Relaxed structures from a DFT study of Al(CH3)2F adsorbed on Al/Rh-terminated RhAl(110)

They can include metastable forms and reference structures, such as a clean host or a free molecule. Learned potentials proposed many of the starting structures, and made any amorphous part.

A slab (Al33C2FH6Rh32), relaxed in rev-vdW-DF2 with the first 32 atoms held:
74
Lattice="10.3569 0 0 -3.4523 9.7646 0 0 0 25" pbc="T T F"
Rh 0.863 1.221 6
Al 3.452 1.221 6
Rh 6.042 1.221 6
Al 8.631 1.221 6
Al 0 3.662 6
Rh 2.589 3.662 6
Al 5.178 3.662 6
Rh 7.768 3.662 6
Rh -0.863 6.103 6
Al 1.726 6.103 6
Rh 4.315 6.103 6
Al 6.905 6.103 6
Al -1.726 8.544 6
Rh 0.863 8.544 6
Al 3.452 8.544 6
Rh 6.042 8.544 6
Al 0 0 8.114
Rh 2.589 0 8.114
Al 5.178 0 8.114
Rh 7.768 0 8.114
Rh -0.863 2.441 8.114
Al 1.726 2.441 8.114
Rh 4.315 2.441 8.114
Al 6.905 2.441 8.114
Al -1.726 4.882 8.114
Rh 0.863 4.882 8.114
Al 3.452 4.882 8.114
Rh 6.042 4.882 8.114
Rh -2.589 7.324 8.114
Al 0 7.324 8.114
Rh 2.589 7.324 8.114
Al 5.179 7.324 8.114
Rh 0.868 1.218 10.179
Al 3.45 1.214 10.231
Rh 6.042 1.23 10.201
Al 8.632 1.222 10.241
Al 0.003 3.666 10.232
Rh 2.589 3.66 10.177
Rh 7.729 3.673 10.228
Rh -0.872 6.107 10.183
Al 1.723 6.106 10.241
Rh 4.343 6.08 10.199
Rh 0.858 8.547 10.184
Al 3.446 8.545 10.229
Rh 6.052 8.536 10.175
Al 5.185 3.664 10.288
Al 6.907 6.101 10.265
Al -1.72 8.553 10.251
Rh -0.834 2.448 12.225
Rh 0.853 4.891 12.243
Rh -2.58 7.337 12.249
Rh 2.584 7.334 12.235
Rh 4.326 9.74 12.223
Rh 2.605 0.03 12.257
Rh 4.316 2.467 12.283
Al 0.013 0.017 12.416
Al -1.707 4.865 12.384
Al 3.404 4.899 12.384
Al 0.012 7.343 12.438
Al 5.148 7.342 12.381
Al 5.181 0.018 12.461
Al 1.745 2.458 12.474
Rh 6.038 4.938 12.47
Al 6.982 2.367 12.607
Al 5.215 3.455 14.42
F 6.747 2.446 14.501
H 7.023 6.258 14.592
C 6.288 5.441 14.667
H 5.409 5.874 15.171
H 6.786 4.735 15.361
C 4.202 3.396 16.091
H 3.374 4.122 16.072
H 3.759 2.398 16.226
H 4.828 3.617 16.97

A slab (Al33C2FH6Rh32), relaxed in rev-vdW-DF2 with the first 32 atoms held:
74
Lattice="10.3569 0 0 -3.4523 9.7646 0 0 0 25" pbc="T T F"
Rh 0.863 1.221 6
Al 3.452 1.221 6
Rh 6.042 1.221 6
Al 8.631 1.221 6
Al 0 3.662 6
Rh 2.589 3.662 6
Al 5.178 3.662 6
Rh 7.768 3.662 6
Rh -0.863 6.103 6
Al 1.726 6.103 6
Rh 4.315 6.103 6
Al 6.905 6.103 6
Al -1.726 8.544 6
Rh 0.863 8.544 6
Al 3.452 8.544 6
Rh 6.042 8.544 6
Al 0 0 8.114
Rh 2.589 0 8.114
Al 5.178 0 8.114
Rh 7.768 0 8.114
Rh -0.863 2.441 8.114
Al 1.726 2.441 8.114
Rh 4.315 2.441 8.114
Al 6.905 2.441 8.114
Al -1.726 4.882 8.114
Rh 0.863 4.882 8.114
Al 3.452 4.882 8.114
Rh 6.042 4.882 8.114
Rh -2.589 7.324 8.114
Al 0 7.324 8.114
Rh 2.589 7.324 8.114
Al 5.179 7.324 8.114
Rh 0.865 1.221 10.176
Al 3.458 1.226 10.231
Rh 6.037 1.224 10.184
Al 8.627 1.223 10.241
Al -0.003 3.659 10.232
Rh 2.593 3.659 10.179
Rh 7.76 3.669 10.183
Rh -0.887 6.136 10.228
Al 1.725 6.102 10.241
Rh 4.327 6.096 10.175
Rh 0.854 8.54 10.201
Rh 6.072 8.526 10.199
Al 3.449 8.55 10.229
Al 5.173 3.653 10.251
Al 6.907 6.102 10.265
Al -1.726 8.537 10.288
Rh 7.756 0.001 12.235
Rh 9.483 2.448 12.243
Rh 0.866 4.853 12.225
Rh 6.031 4.87 12.249
Rh 2.616 7.322 12.223
Rh 4.293 2.417 12.257
Rh -0.887 9.756 12.282
Al 10.326 0.041 12.383
Al 6.89 2.424 12.438
Al -1.705 4.871 12.385
Al 3.44 4.865 12.416
Al 5.151 7.346 12.381
Al 1.716 2.418 12.474
Rh 7.714 7.31 12.47
Al 1.71 9.757 12.46
Al 0.095 7.275 12.609
Al -1.519 8.581 14.421
F -0.06 7.472 14.504
H 6.801 5.947 14.595
C 7.315 6.918 14.668
H 6.604 7.598 15.163
H -2.215 6.696 15.372
H 0.685 0.333 16.068
C -1.803 9.565 16.087
H 2.438 0.557 16.213
H -1.796 8.907 16.97

A slab (Al33C2FH6Rh32), relaxed in rev-vdW-DF2 with the first 32 atoms held:
74
Lattice="10.3569 0 0 -3.4523 9.7646 0 0 0 25" pbc="T T F"
Rh 0.863 1.221 6
Al 3.452 1.221 6
Rh 6.042 1.221 6
Al 8.631 1.221 6
Al 0 3.662 6
Rh 2.589 3.662 6
Al 5.178 3.662 6
Rh 7.768 3.662 6
Rh -0.863 6.103 6
Al 1.726 6.103 6
Rh 4.315 6.103 6
Al 6.905 6.103 6
Al -1.726 8.544 6
Rh 0.863 8.544 6
Al 3.452 8.544 6
Rh 6.042 8.544 6
Al 0 0 8.114
Rh 2.589 0 8.114
Al 5.178 0 8.114
Rh 7.768 0 8.114
Rh -0.863 2.441 8.114
Al 1.726 2.441 8.114
Rh 4.315 2.441 8.114
Al 6.905 2.441 8.114
Al -1.726 4.882 8.114
Rh 0.863 4.882 8.114
Al 3.452 4.882 8.114
Rh 6.042 4.882 8.114
Rh -2.589 7.324 8.114
Al 0 7.324 8.114
Rh 2.589 7.324 8.114
Al 5.179 7.324 8.114
Rh 0.865 1.222 10.185
Al 3.447 1.212 10.237
Rh 6.043 1.227 10.192
Al 8.627 1.223 10.247
Al 0.001 3.666 10.24
Rh 2.589 3.66 10.175
Al 5.186 3.662 10.25
Rh 7.764 3.656 10.202
Rh -0.867 6.108 10.187
Al 1.725 6.101 10.245
Rh 4.312 6.103 10.185
Al 6.907 6.101 10.245
Al -1.724 8.545 10.249
Rh 0.864 8.545 10.191
Al 3.452 8.546 10.239
Rh 6.051 8.537 10.18
Rh -0.855 2.447 12.24
Rh 0.863 4.886 12.245
Rh 6.039 4.886 12.242
Rh 2.59 7.323 12.249
Rh 4.319 9.756 12.229
Rh 2.589 0.005 12.252
Rh 4.31 2.438 12.266
Rh -2.589 7.326 12.255
Al 0.002 0.006 12.418
Al 5.185 0.022 12.438
Al -1.723 4.881 12.422
Al 3.441 4.862 12.438
Al 0.005 7.329 12.44
Al 5.175 7.322 12.423
Al 1.747 2.457 12.453
Al 6.919 2.421 12.707
F 6.7 2.45 14.544
Al 4.842 2.388 14.823
H 1.653 9.584 15.311
H 4.95 4.93 15.355
H 3.464 0.377 15.693
C 4.529 0.661 15.733
C 4.375 4.074 15.745
H 3.305 4.322 15.652
H 4.816 0.742 16.796
H 4.598 3.985 16.823

A slab (Al33C2FH6Rh32), relaxed in rev-vdW-DF2 with the first 32 atoms held:
74
Lattice="10.3569 0 0 -3.4523 9.7646 0 0 0 25" pbc="T T F"
Rh 0.863 1.221 6
Al 3.452 1.221 6
Rh 6.042 1.221 6
Al 8.631 1.221 6
Al 0 3.662 6
Rh 2.589 3.662 6
Al 5.178 3.662 6
Rh 7.768 3.662 6
Rh -0.863 6.103 6
Al 1.726 6.103 6
Rh 4.315 6.103 6
Al 6.905 6.103 6
Al -1.726 8.544 6
Rh 0.863 8.544 6
Al 3.452 8.544 6
Rh 6.042 8.544 6
Al 0 0 8.114
Rh 2.589 0 8.114
Al 5.178 0 8.114
Rh 7.768 0 8.114
Rh -0.863 2.441 8.114
Al 1.726 2.441 8.114
Rh 4.315 2.441 8.114
Al 6.905 2.441 8.114
Al -1.726 4.882 8.114
Rh 0.863 4.882 8.114
Al 3.452 4.882 8.114
Rh 6.042 4.882 8.114
Rh -2.589 7.324 8.114
Al 0 7.324 8.114
Rh 2.589 7.324 8.114
Al 5.179 7.324 8.114
Rh 0.865 1.221 10.177
Al 3.458 1.226 10.231
Rh 6.037 1.224 10.184
Al 8.627 1.222 10.241
Al -0.003 3.658 10.232
Rh 2.593 3.658 10.179
Rh 7.76 3.668 10.183
Rh -0.887 6.136 10.228
Al 1.725 6.102 10.241
Rh 4.327 6.096 10.175
Rh 0.854 8.54 10.201
Rh 6.072 8.526 10.199
Al 3.449 8.55 10.229
Al 5.173 3.653 10.251
Al 6.907 6.101 10.265
Al -1.726 8.537 10.288
Rh 7.756 0.001 12.236
Rh 9.483 2.448 12.243
Rh 0.866 4.853 12.225
Rh 6.031 4.869 12.249
Rh 2.616 7.322 12.223
Rh 4.293 2.416 12.257
Rh -0.887 9.756 12.282
Al 10.326 0.04 12.384
Al 6.89 2.423 12.438
Al -1.704 4.87 12.384
Al 3.441 4.865 12.416
Al 5.15 7.346 12.381
Al 1.716 2.418 12.474
Rh 7.715 7.308 12.47
Al 1.71 9.757 12.46
Al 0.096 7.275 12.608
Al -1.521 8.578 14.42
F -0.059 7.472 14.503
H 6.811 5.933 14.592
C 7.32 6.908 14.666
H 6.607 7.583 15.164
H -2.208 6.688 15.369
H 0.672 0.308 16.08
C -1.807 9.556 16.088
H 2.422 0.561 16.209
H -1.779 8.897 16.97

A slab (Al33C2FH6Rh32), relaxed in rev-vdW-DF2 with the first 32 atoms held:
74
Lattice="10.3569 0 0 -3.4523 9.7646 0 0 0 25" pbc="T T F"
Rh 0.863 1.221 6
Al 3.452 1.221 6
Rh 6.042 1.221 6
Al 8.631 1.221 6
Al 0 3.662 6
Rh 2.589 3.662 6
Al 5.178 3.662 6
Rh 7.768 3.662 6
Rh -0.863 6.103 6
Al 1.726 6.103 6
Rh 4.315 6.103 6
Al 6.905 6.103 6
Al -1.726 8.544 6
Rh 0.863 8.544 6
Al 3.452 8.544 6
Rh 6.042 8.544 6
Al 0 0 8.114
Rh 2.589 0 8.114
Al 5.178 0 8.114
Rh 7.768 0 8.114
Rh -0.863 2.441 8.114
Al 1.726 2.441 8.114
Rh 4.315 2.441 8.114
Al 6.905 2.441 8.114
Al -1.726 4.882 8.114
Rh 0.863 4.882 8.114
Al 3.452 4.882 8.114
Rh 6.042 4.882 8.114
Rh -2.589 7.324 8.114
Al 0 7.324 8.114
Rh 2.589 7.324 8.114
Al 5.179 7.324 8.114
Rh 0.858 1.217 10.192
Al 3.451 1.22 10.239
Rh 6.041 1.224 10.185
Al 8.633 1.214 10.25
Al 0.007 3.67 10.237
Rh 2.589 3.661 10.191
Al 5.179 3.664 10.245
Rh 7.769 3.663 10.175
Rh -0.863 6.101 10.185
Al 1.726 6.101 10.249
Rh 4.309 6.105 10.187
Al 6.901 6.1 10.24
Al -1.729 8.548 10.247
Rh 0.873 8.537 10.18
Al 3.455 8.543 10.245
Rh 6.046 8.549 10.202
Rh 2.599 -0.001 12.229
Rh 7.763 0.001 12.242
Rh 4.316 2.44 12.249
Rh 6.038 4.881 12.245
Rh 7.765 7.314 12.24
Rh -0.862 2.447 12.266
Rh 0.858 4.881 12.252
Rh 2.587 7.323 12.255
Al 5.179 0.004 12.423
Al 1.708 2.428 12.438
Al 6.921 2.459 12.438
Al 3.449 4.876 12.44
Al -0.005 7.32 12.418
Al 5.181 7.322 12.423
Al 8.623 4.857 12.452
Al -3.429 9.758 12.708
F 10.28 0.19 14.545
Al -0.635 1.964 14.823
H 1.876 2.573 15.318
H 7.355 1.028 15.354
C 7.978 1.849 15.747
C 0.888 2.833 15.737
H 7.394 2.78 15.66
H 0.8 3.932 15.7
H 8.137 1.661 16.823
H 0.904 2.532 16.799
